Relaxed surfaces of Cu2Si4Ta2Hf2SSeGe2 (P4mm)

Miller indices refer to the conventional cell with roughly a = 3.6 Å, c = 16.9 Å. A slab's termination, or an adsorbate's site, needn't be the most stable one. Unless it was free, the lattice is the bulk crystal's, which may come from another functional.

A (001) slab (2 Cu, 2 Ge, 2 Hf, 1 S, 1 Se, 4 Si and 2 Ta atoms), relaxed in r2SCAN with the first 6 atoms held:
14
Lattice="3.5963 0 0 0 3.5963 0 0 0 30.0066" pbc="T T F"
Ta 0 0 12.745
Si 1.798 1.798 13.537
Cu 1.798 0 15.122
Cu 0 1.798 15.122
Si 0 0 16.717
Ta 1.798 1.798 17.495
Se 0 0 7.367
Hf 1.798 1.798 8.53
Ge 1.798 0 10.667
Ge 0 1.798 10.667
Si 1.798 0 19.485
Si 0 1.798 19.485
Hf 0 0 21.583
S 1.798 1.798 22.565

A (112) slab (10 Cu, 10 Ge, 10 Hf, 5 S, 5 Se, 20 Si and 10 Ta atoms), relaxed in r2SCAN with the first 24 atoms held:
70
Lattice="5.0859 0 0 0 17.7561 0 0 0 26.6436" pbc="T T F"
Si 1.271 3.085 11.185
Si 3.814 3.085 11.185
Se 2.543 8.271 11.408
Si 0 0.075 11.612
Hf 0 9.239 11.697
Ta 2.543 0.82 11.834
Cu 1.271 15.938 12.373
Cu 3.814 15.938 12.373
Ta 2.543 13.296 12.91
Hf 0 4.744 13.008
Si 0 14.055 13.137
S 2.543 5.621 13.27
Ge 1.271 10.944 13.534
Ge 3.814 10.944 13.534
Si 1.271 2.357 13.621
Si 3.814 2.357 13.621
Se 0 7.543 13.844
Si 2.543 17.102 14.048
Hf 2.543 8.511 14.134
Ta 0 0.091 14.271
Cu 1.271 15.209 14.809
Cu 3.814 15.209 14.809
Ta 0 12.568 15.347
Hf 2.543 4.016 15.444
Cu 1.278 17.281 7.695
Cu 3.808 17.281 7.695
Si 0 15.324 8.095
Ta 2.543 14.76 8.297
S 2.543 6.964 8.38
Ge 1.267 12.404 8.372
Ge 3.819 12.404 8.372
Hf 0 6.183 8.561
Si 1.293 3.765 8.765
Si 3.793 3.765 8.765
Se 0 9.027 8.796
Si 2.543 1.008 9.006
Hf 2.543 9.875 9.258
Ta 0 1.519 9.495
Cu 1.27 16.639 9.997
Cu 3.816 16.639 9.997
Ta 0 14.026 10.506
Hf 2.543 5.467 10.673
Si 2.543 14.733 10.759
S 0 6.389 10.969
Ge 1.272 11.687 10.977
Ge 3.814 11.687 10.977
Si 2.543 13.401 15.648
S 0 4.934 15.7
Si 1.263 1.632 16.078
Si 3.822 1.632 16.078
Ge 1.266 10.175 16.082
Ge 3.82 10.175 16.082
Se 2.543 6.799 16.183
Si 0 16.322 16.422
Hf 0 7.709 16.586
Ta 2.543 17.153 16.604
Cu 1.293 14.498 17.455
Cu 3.793 14.498 17.455
Ta 2.543 11.87 17.658
Hf 0 3.432 17.768
S 2.543 4.233 18.128
Si 0 12.581 18.084
Si 1.284 0.964 18.505
Si 3.802 0.964 18.505
Hf 2.543 6.98 18.719
Ge 1.269 9.483 18.675
Ge 3.816 9.483 18.675
Ta 0 16.5 18.86
Se 0 6.138 19.007
Si 2.543 15.994 19.048

A (102) slab (8 Cu, 8 Ge, 8 Hf, 4 S, 4 Se, 16 Si and 8 Ta atoms), relaxed in r2SCAN with the first 20 atoms held:
56
Lattice="3.5963 0 0 0 18.4702 0 0 0 27.8318" pbc="T T F"
Si 1.798 18.285 11.47
Hf 1.798 6.081 12.167
Ta 0 10.681 12.16
Hf 0 1.76 12.293
Ta 1.798 15.757 12.354
Ge 0 8.07 13.008
Cu 1.798 12.871 13.086
Si 0 17.585 13.126
Se 0 4.45 13.43
Si 0 14.341 13.707
Si 1.798 10.711 14.125
S 1.798 1.903 14.305
Ge 1.798 7.37 14.664
Cu 0 12.171 14.742
Si 1.798 16.885 14.783
Hf 1.798 4.681 15.48
Ta 0 9.281 15.472
Hf 0 0.36 15.605
Ta 1.798 14.357 15.666
Ge 0 6.669 16.321
Si 1.798 13.675 7.632
Ge 1.798 10.118 7.726
S 1.798 4.785 7.78
Si 1.798 1.101 8.141
Cu 0 15.032 8.152
Hf 1.798 7.342 8.896
Ta 0 12.095 8.883
Hf 0 3.279 8.984
Ta 1.798 17.137 9.16
Ge 0 9.459 9.439
Si 0 0.548 9.728
Cu 1.798 14.28 9.88
Se 0 5.849 10.181
Si 0 15.773 10.404
Si 1.798 12.06 10.775
S 1.798 3.308 10.991
Ge 1.798 8.795 11.283
Cu 0 13.547 11.449
Cu 1.798 11.476 16.387
Si 0 16.18 16.406
Se 0 3.066 16.788
Si 0 12.964 17.04
Si 1.798 9.249 17.428
S 1.798 0.565 17.557
Cu 0 10.748 17.96
Si 1.798 15.53 18.14
Ge 1.798 5.874 18.18
Ta 0 7.883 18.668
Hf 0 17.593 18.743
Hf 1.798 3.094 18.876
Ta 1.798 13.006 18.914
Cu 1.798 10.006 19.671
Si 0 14.964 19.723
Ge 0 5.344 19.921
Se 0 1.542 20.203
Si 0 11.381 20.206

A (113) slab (10 Cu, 10 Ge, 10 Hf, 5 S, 5 Se, 20 Si and 10 Ta atoms), relaxed in r2SCAN with the first 24 atoms held:
70
Lattice="5.0859 0 0 2.5429 18.6444 0 0 0 25.8899" pbc="T T F"
Se 2.543 7.53 11.016
Ge 3.814 10.943 11.152
Ge 6.357 10.943 11.152
Si 2.543 14.079 11.165
Hf 5.086 8.452 11.429
Hf 5.086 3.825 12.141
Si 1.271 1.377 12.437
Si 3.814 1.377 12.437
S 2.543 4.66 12.515
Si 5.086 16.981 12.467
Ta 2.543 17.691 12.785
Cu 3.814 15.005 12.974
Cu 6.357 15.005 12.974
Ta 2.543 12.316 13.161
Se 5.086 6.49 13.336
Ge 3.814 9.902 13.473
Ge 6.357 9.902 13.473
Si 5.086 13.039 13.486
Hf 2.543 7.412 13.749
Hf 2.543 2.784 14.461
Si 1.271 0.337 14.757
Si 3.814 0.337 14.757
S 5.086 3.619 14.836
Si 2.543 15.941 14.787
Si 2.543 0.425 7.807
Si 1.29 3.356 7.796
Si 3.796 3.356 7.796
S 2.543 6.575 7.838
Hf 5.086 5.786 7.914
Ta 5.086 1.015 8.301
Cu 3.798 17.05 8.298
Cu 6.374 17.05 8.298
Se 5.086 8.617 8.557
Ge 3.818 12.035 8.625
Ge 6.354 12.035 8.625
Ta 2.543 14.393 8.734
Si 5.086 15.079 8.659
Hf 2.543 9.439 9.135
Hf 2.543 4.825 9.908
Si 1.267 2.39 10.111
Si 3.819 2.39 10.111
Si 2.543 17.928 10.127
S 5.086 5.7 10.334
Ta 2.543 0.057 10.494
Cu 3.847 16.028 10.653
Cu 6.324 16.028 10.653
Ta 5.086 13.372 10.869
Ta 5.086 16.647 15.064
Cu 3.844 13.977 15.31
Cu 6.328 13.977 15.31
Ta 5.086 11.276 15.468
Se 2.543 5.444 15.557
Si 2.543 12.045 15.827
Ge 1.269 8.807 15.897
Ge 3.817 8.807 15.897
Hf 5.086 6.305 16.077
Hf 5.086 1.869 16.692
Si 3.813 17.964 17.11
Si 6.358 17.964 17.11
S 2.543 2.64 17.153
Ta 2.543 15.672 17.211
Si 5.086 14.955 17.314
Cu 3.799 12.959 17.644
Cu 6.373 12.959 17.644
Ta 2.543 10.323 17.675
Hf 2.543 5.306 18.094
Si 5.086 10.969 18.155
Se 5.086 4.424 18.263
Ge 1.265 7.8 18.367
Ge 3.821 7.8 18.367

A (112) slab (10 Cu, 10 Ge, 10 Hf, 5 S, 5 Se, 20 Si and 10 Ta atoms), relaxed in r2SCAN with the first 23 atoms held:
70
Lattice="5.0859 0 0 0 17.7561 0 0 0 26.6446" pbc="T T F"
Ta 0 0.091 11.297
Cu 1.271 15.209 11.835
Cu 3.814 15.209 11.835
Ta 0 12.568 12.373
Hf 2.543 4.016 12.47
Si 2.543 13.327 12.6
S 0 4.893 12.733
Ge 1.271 10.215 12.997
Ge 3.814 10.215 12.997
Si 1.271 1.628 13.084
Si 3.814 1.628 13.084
Se 2.543 6.815 13.307
Si 0 16.374 13.511
Hf 0 7.783 13.596
Ta 2.543 17.119 13.733
Cu 1.271 14.481 14.272
Cu 3.814 14.481 14.272
Ta 2.543 11.839 14.809
Hf 0 3.288 14.907
Si 0 12.599 15.036
S 2.543 4.165 15.169
Ge 1.271 9.487 15.433
Ge 3.814 9.487 15.433
Si 2.543 14.551 7.615
S 0 6.221 7.838
Ta 0 13.989 7.771
Ge 1.28 11.666 7.861
Ge 3.805 11.666 7.861
Hf 2.543 5.438 8.018
Si 1.259 3.026 8.211
Si 3.827 3.026 8.211
Se 2.543 8.293 8.241
Si 0 0.121 8.562
Hf 0 9.146 8.712
Ta 2.543 0.778 9.021
Cu 1.282 15.942 9.222
Cu 3.804 15.942 9.222
Ta 2.543 13.28 10.006
Hf 0 4.743 10.124
Si 0 14.083 10.214
S 2.543 5.66 10.433
Ge 1.271 10.954 10.437
Ge 3.815 10.954 10.437
Si 1.276 2.348 10.635
Si 3.81 2.348 10.635
Se 0 7.549 10.863
Si 2.543 17.008 11.019
Hf 2.543 8.48 11.098
Si 1.277 0.9 15.55
Si 3.809 0.9 15.55
Se 0 6.077 15.644
Si 2.543 15.685 15.877
Hf 2.543 7.023 16.02
Ta 0 16.409 16.103
Cu 1.267 13.796 16.653
Cu 3.819 13.796 16.653
Hf 2.543 2.693 17.245
Ta 0 11.128 17.162
S 0 3.51 17.599
Si 2.543 11.737 17.614
Si 1.267 0.222 17.998
Si 3.819 0.222 17.998
Ge 1.276 8.777 18.053
Ge 3.809 8.777 18.053
Hf 0 6.28 18.172
Ta 2.543 15.724 18.338
Se 2.543 5.435 18.454
Si 0 15.186 18.583
Cu 1.264 13.192 18.951
Cu 3.821 13.192 18.951

A (111) slab (10 Cu, 10 Ge, 10 Hf, 5 S, 5 Se, 20 Si and 10 Ta atoms), relaxed in r2SCAN with the first 23 atoms held:
70
Lattice="5.0859 0 0 2.5429 17.2012 0 0 0 27.1049" pbc="T T F"
Si 1.271 3.749 11.681
Si 3.814 3.749 11.681
Ta 2.543 14.101 11.943
Si 5.086 14.885 12.06
Si 5.086 0.829 12.53
Ta 2.543 1.598 12.645
Ge 3.814 11.861 12.893
Ge 6.357 11.861 12.893
Hf 5.086 5.649 13.251
S 2.543 6.555 13.386
Cu 3.814 16.264 13.552
Cu 6.357 16.264 13.552
Se 5.086 8.538 13.682
Hf 2.543 9.537 13.832
Si 1.271 3.373 14.196
Si 3.814 3.373 14.196
Ta 5.086 13.725 14.458
Si 2.543 14.509 14.575
Si 2.543 0.453 15.045
Ta 5.086 1.222 15.16
Ge 3.814 11.485 15.408
Ge 6.357 11.485 15.408
Hf 2.543 5.273 15.766
Si 5.086 1.725 7.497
Ge 3.825 12.767 7.751
Ge 6.347 12.767 7.751
Ta 2.543 2.199 7.903
S 2.543 7.242 8.331
Se 5.086 9.342 8.441
Cu 3.824 17.036 8.503
Cu 6.348 17.036 8.503
Hf 5.086 6.506 8.612
Hf 2.543 10.277 8.817
Si 1.263 4.121 9.121
Si 3.823 4.121 9.121
Si 2.543 15.208 9.294
Ta 5.086 14.536 9.509
Si 2.543 1.108 10.092
Ta 5.086 1.97 10.236
Ge 3.817 12.25 10.28
Ge 6.355 12.25 10.28
Hf 2.543 6.045 10.804
S 5.086 6.982 10.978
Cu 3.778 16.599 11.04
Cu 6.394 16.599 11.04
Se 2.543 8.931 11.137
Hf 5.086 9.888 11.264
S 5.086 6.221 15.91
Se 2.543 8.146 16.113
Cu 3.776 15.931 16.07
Cu 6.396 15.931 16.07
Hf 5.086 9.128 16.367
Si 1.271 2.998 16.676
Si 3.815 2.998 16.676
Ta 2.543 13.341 16.897
Si 5.086 14.22 17.009
Ta 2.543 0.839 17.561
Si 5.086 0.205 17.848
Hf 5.086 4.938 18.147
Ge 3.809 11.055 18.175
Ge 6.363 11.055 18.175
S 2.543 5.837 18.401
Hf 2.543 8.602 18.595
Cu 3.828 15.55 18.596
Cu 6.343 15.55 18.596
Se 5.086 7.807 19.009
Si 1.283 2.59 19.08
Si 3.803 2.59 19.08
Ta 5.086 13.161 19.204
Si 2.543 13.727 19.613

A (212) slab (14 Cu, 14 Ge, 14 Hf, 7 S, 7 Se, 28 Si and 14 Ta atoms), relaxed in r2SCAN with the first 38 atoms held:
98
Lattice="8.0415 0 0 1.6083 17.3136 0 0 0 25.8628" pbc="T T F"
Ge 0.804 6.165 10.918
Cu 6.433 1.641 10.955
Si 5.629 14.523 10.974
Ta 4.825 4.126 11.304
Hf 7.237 8.436 11.307
Hf 1.608 12.448 11.367
Ta 4.021 16.622 11.396
Cu 0.804 1.79 11.745
Ge 3.217 6.314 11.708
Si 8.041 14.672 11.765
Se 1.608 9.578 11.909
Si 4.825 0.222 12.042
Si 7.237 3.497 12.241
S 4.021 11.698 12.327
Cu 3.217 1.94 12.535
Ge 5.629 6.464 12.498
Si 2.412 14.822 12.555
Ta 1.608 4.425 12.884
Hf 4.021 8.734 12.887
Hf 6.433 12.747 12.947
Ta 8.846 16.921 12.976
Cu 5.629 2.089 13.325
Ge 8.041 6.613 13.288
Si 4.825 14.971 13.345
Se 6.433 9.877 13.49
Si 1.608 0.521 13.622
Si 4.021 3.795 13.821
S 8.846 11.997 13.907
Cu 8.041 2.238 14.116
Ge 2.412 6.762 14.079
Si 7.237 15.121 14.135
Ta 6.433 4.723 14.464
Hf 8.846 9.033 14.468
Hf 3.217 13.046 14.527
Ta 5.629 17.22 14.557
Cu 2.412 2.388 14.906
Ge 4.825 6.912 14.869
Si 1.608 15.27 14.925
Si 0.982 2.464 7.517
Ge 7.132 5.522 7.642
S 5.733 10.77 7.665
Si 4.111 14.288 7.93
Cu 4.978 0.902 8.034
Ge 1.566 5.685 8.296
Hf 5.785 8.005 8.312
Ta 3.13 3.488 8.391
Cu 7.356 1.197 8.543
Ta 2.445 16.107 8.481
Se 8.2 8.904 8.625
Hf 7.894 11.713 8.564
Si 6.438 14.096 8.615
Si 4.89 16.802 8.75
Si 5.663 2.962 8.887
Ge 4.024 5.928 8.93
S 2.356 11.185 9.111
Si 8.835 14.273 9.313
Cu 1.725 1.274 9.39
Ta 8.034 3.817 9.758
Hf 2.399 8.149 9.788
Hf 4.767 12.131 9.793
Ta 7.26 16.347 9.901
Ge 6.419 5.996 10.037
Cu 4.043 1.519 10.216
Si 3.187 14.372 10.207
Se 4.792 9.289 10.352
Si 9.646 17.306 10.493
Si 2.401 3.21 10.714
S 7.202 11.364 10.853
Se 3.237 10.198 14.986
Si 6.438 0.817 15.134
Si 0.824 4.034 15.344
S 5.651 12.242 15.453
Cu 4.79 2.483 15.656
Si 4.022 15.425 15.691
Ge 7.231 7.114 15.813
Ta 3.196 5.017 15.975
Hf 8.092 13.259 15.98
Ta 0.795 0.199 16.08
Hf 5.652 9.432 16.058
Cu 7.139 2.715 16.455
Si 6.425 15.491 16.623
Ge 1.627 7.21 16.838
Se 8.04 10.42 16.892
Si 3.168 1.008 17.009
S 2.337 12.558 17.017
Si 5.583 4.419 17.051
Cu 1.469 2.808 17.328
Si 8.843 15.674 17.329
Ta 8.051 5.18 17.352
Ge 4.084 7.461 17.4
Hf 2.567 9.834 17.399
Hf 4.63 13.471 17.418
Ta 5.705 0.492 17.452
Cu 3.804 3.121 17.806
Si 3.207 15.79 17.94
Si 7.843 1.537 18.353
Ge 6.201 6.638 18.397
Se 4.803 10.793 18.411

A (110) slab (10 Cu, 10 Ge, 10 Hf, 5 S, 5 Se, 20 Si and 10 Ta atoms), relaxed in r2SCAN with the first 20 atoms held:
70
Lattice="5.0859 0 0 0 17.0122 0 0 0 27.7147" pbc="T T F"
Cu 1.271 0.003 12.586
Cu 3.814 0.003 12.586
Si 1.271 4.36 12.586
Si 3.814 4.36 12.586
Ge 1.271 12.563 12.586
Ge 3.814 12.563 12.586
Si 2.543 1.598 13.857
Ta 0 2.376 13.857
Hf 2.543 6.472 13.857
S 0 7.388 13.857
Se 2.543 9.393 13.857
Hf 0 10.404 13.857
Ta 2.543 14.638 13.857
Si 0 15.43 13.857
Cu 1.271 0.003 15.129
Cu 3.814 0.003 15.129
Si 1.271 4.36 15.129
Si 3.814 4.36 15.129
Ge 1.271 12.563 15.129
Ge 3.814 12.563 15.129
Ge 1.279 12.696 7.373
Ge 3.807 12.696 7.373
Cu 1.265 0.027 7.701
Cu 3.821 0.027 7.701
Se 2.543 9.425 8.549
Si 0 15.228 8.498
Si 2.543 1.771 8.644
S 0 7.33 8.748
Hf 0 10.403 8.787
Ta 2.543 14.7 8.858
Ta 0 2.291 9.015
Hf 2.543 6.654 9.136
Si 1.277 4.368 9.971
Si 3.809 4.368 9.971
Ge 1.273 12.552 9.959
Ge 3.813 12.552 9.959
Cu 1.271 0.024 10.106
Cu 3.815 0.024 10.106
Se 0 9.402 11.279
Hf 2.543 10.37 11.268
Ta 0 14.643 11.291
Si 2.543 15.441 11.32
Si 0 1.605 11.38
Ta 2.543 2.388 11.367
Hf 0 6.504 11.368
S 2.543 7.453 11.413
Se 0 9.375 16.316
Si 0 1.497 16.405
Ta 2.543 2.375 16.369
Hf 0 6.525 16.365
S 2.543 7.46 16.388
Hf 2.543 10.368 16.419
Ta 0 14.605 16.351
Si 2.543 15.487 16.369
Si 1.27 4.381 17.608
Si 3.816 4.381 17.608
Cu 1.276 0 17.843
Cu 3.81 0 17.843
Ge 1.263 12.517 17.924
Ge 3.823 12.517 17.924
Hf 0 10.167 18.713
Ta 2.543 14.706 18.677
Ta 0 2.407 18.753
Hf 2.543 6.516 18.78
S 0 7.426 18.902
Si 0 15.304 19.013
Si 2.543 1.745 19.074
Se 2.543 9.454 19.24
Si 1.258 4.342 20.049
Si 3.828 4.342 20.049

A (213) slab (14 Cu, 14 Ge, 14 Hf, 7 S, 7 Se, 28 Si and 14 Ta atoms), relaxed in r2SCAN with the first 36 atoms held:
98
Lattice="8.0415 0 0 -1.6083 17.6831 0 0 0 25.748" pbc="T T F"
Cu 7.237 1.753 10.953
Hf 4.825 12.773 11.171
Si 5.629 3.497 11.294
Ge 4.021 6.475 11.285
Si 3.217 0.218 11.388
Si 3.217 15.024 11.368
Hf 2.412 8.771 11.47
Cu 1.608 1.972 11.726
Ta 0 4.478 11.851
Se 4.825 9.963 11.968
Ge 6.433 6.694 12.059
Si 5.629 15.243 12.142
S -0.804 12.112 12.194
Ta 4.021 17.372 12.374
Cu 4.021 2.192 12.5
Hf 1.608 13.212 12.718
Si 2.412 3.935 12.841
Ge 0.804 6.914 12.833
Si 0 0.656 12.935
Si 0 15.463 12.915
Hf -0.804 9.21 13.017
Cu 6.433 2.411 13.274
Ta 4.825 4.917 13.399
Se 1.608 10.402 13.515
Ge 3.217 7.133 13.606
S 4.021 12.551 13.741
Si 2.412 15.682 13.689
Ta 2.412 0.128 13.921
Cu 0.804 2.63 14.047
Hf 6.433 13.651 14.265
Si 7.237 4.374 14.389
Ge 5.629 7.352 14.38
Si 4.825 1.095 14.483
Si 4.825 15.902 14.463
Hf 4.021 9.649 14.564
Cu 3.217 2.85 14.821
S 0.909 10.774 7.64
Si -0.606 14.464 7.557
Cu 5.701 0.919 7.939
Ta 5.688 16.183 8.013
Ge 2.301 5.571 8.085
Si 4.116 2.572 8.189
Si 1.639 14.143 8.301
Si 0.05 16.974 8.254
Hf 3.082 11.787 8.447
Hf 0.964 8.085 8.52
Cu 0.025 1.1 8.575
Ge 4.804 5.757 8.689
Se 3.382 8.999 8.757
Ta 6.375 3.541 8.945
Si 4.019 14.409 8.943
S 5.59 11.328 9.031
Cu 2.451 1.327 9.312
Ge 7.254 6.034 9.313
Ta 2.415 16.504 9.389
Si 0.826 3.082 9.572
Hf -0.037 12.314 9.653
Si 6.416 14.584 9.848
Si 4.802 17.553 9.862
Hf 5.622 8.337 9.978
Cu 4.788 1.542 10.241
Ta 3.209 4.029 10.292
Ge 1.595 6.239 10.429
Se -0.032 9.534 10.444
Si 0.805 14.819 10.603
S 2.377 11.641 10.757
Ta -0.818 16.949 10.866
Ta 1.625 5.359 14.935
Se 6.451 10.864 14.975
Ge 0.012 7.62 15.229
Si -0.801 16.12 15.216
S 0.822 12.937 15.255
Ta 7.243 0.558 15.456
Cu 5.67 3.05 15.544
Hf 3.262 14.004 15.695
Si 4.064 4.735 15.896
Ge 2.411 7.885 16.077
Hf 0.823 10.219 16.119
Si 1.598 16.293 16.144
Si 1.587 1.474 16.216
Ta 6.436 5.808 16.388
Cu -0.061 3.228 16.477
Ta 4.081 1 16.815
S 5.553 13.394 16.789
Si 4.006 16.521 16.85
Se 3.212 11.266 16.854
Hf -0.19 14.331 17.113
Cu 2.393 3.46 17.2
Ge 4.843 8.06 17.159
Hf 5.774 10.734 17.412
Si 6.436 16.672 17.423
Si 0.749 5.203 17.488
Si 6.317 1.962 17.594
Ge -0.756 8.373 17.632
Ta 3.163 6.065 17.733
Cu 4.766 3.671 17.828
Se -0.022 11.774 18.344
Ge 1.194 7.376 18.763

A (110) slab (10 Cu, 10 Ge, 10 Hf, 5 S, 5 Se, 20 Si and 10 Ta atoms), relaxed in r2SCAN with the first 28 atoms held:
70
Lattice="5.0859 0 0 0 17.0122 0 0 0 26.4433" pbc="T T F"
Cu 1.271 0.003 11.314
Cu 3.814 0.003 11.314
Si 1.271 4.36 11.314
Si 3.814 4.36 11.314
Ge 1.271 12.563 11.314
Ge 3.814 12.563 11.314
Si 2.543 1.598 12.586
Ta 0 2.376 12.586
Hf 2.543 6.472 12.586
S 0 7.388 12.586
Se 2.543 9.393 12.586
Hf 0 10.404 12.586
Ta 2.543 14.638 12.586
Si 0 15.43 12.586
Cu 1.271 0.003 13.857
Cu 3.814 0.003 13.857
Si 1.271 4.36 13.857
Si 3.814 4.36 13.857
Ge 1.271 12.563 13.857
Ge 3.814 12.563 13.857
Si 0 1.598 15.129
Ta 2.543 2.376 15.129
Hf 0 6.472 15.129
S 2.543 7.388 15.129
Se 0 9.393 15.129
Hf 2.543 10.404 15.129
Ta 0 14.638 15.129
Si 2.543 15.43 15.129
Se 2.543 9.47 7.191
Si 2.543 1.786 7.437
Si 0 15.328 7.431
S 0 7.358 7.494
Hf 0 10.198 7.731
Ta 0 2.32 7.782
Ta 2.543 14.737 7.775
Hf 2.543 6.659 7.872
Ge 1.262 12.537 8.504
Ge 3.824 12.537 8.504
Cu 1.278 0.025 8.614
Cu 3.808 0.025 8.614
Si 1.285 4.376 8.712
Si 3.8 4.376 8.712
Hf 2.543 10.393 10.024
Si 0 1.532 10.088
Ta 2.543 2.394 10.116
Hf 0 6.491 10.119
S 2.543 7.473 10.129
Se 0 9.372 10.108
Ta 0 14.606 10.09
Si 2.543 15.485 10.088
Cu 1.267 0.001 16.349
Cu 3.818 0.001 16.349
Si 1.274 4.36 16.356
Si 3.812 4.36 16.356
Ge 1.271 12.551 16.489
Ge 3.814 12.551 16.489
Ta 0 2.365 17.547
Hf 2.543 6.5 17.525
Hf 0 10.35 17.62
Ta 2.543 14.688 17.576
S 0 7.394 17.657
Se 2.543 9.401 17.855
Si 0 15.275 17.935
Si 2.543 1.937 18.023
Cu 1.284 0.067 18.732
Cu 3.802 0.067 18.732
Si 1.274 4.305 18.798
Si 3.812 4.305 18.798
Ge 1.277 12.677 19.069
Ge 3.809 12.677 19.069
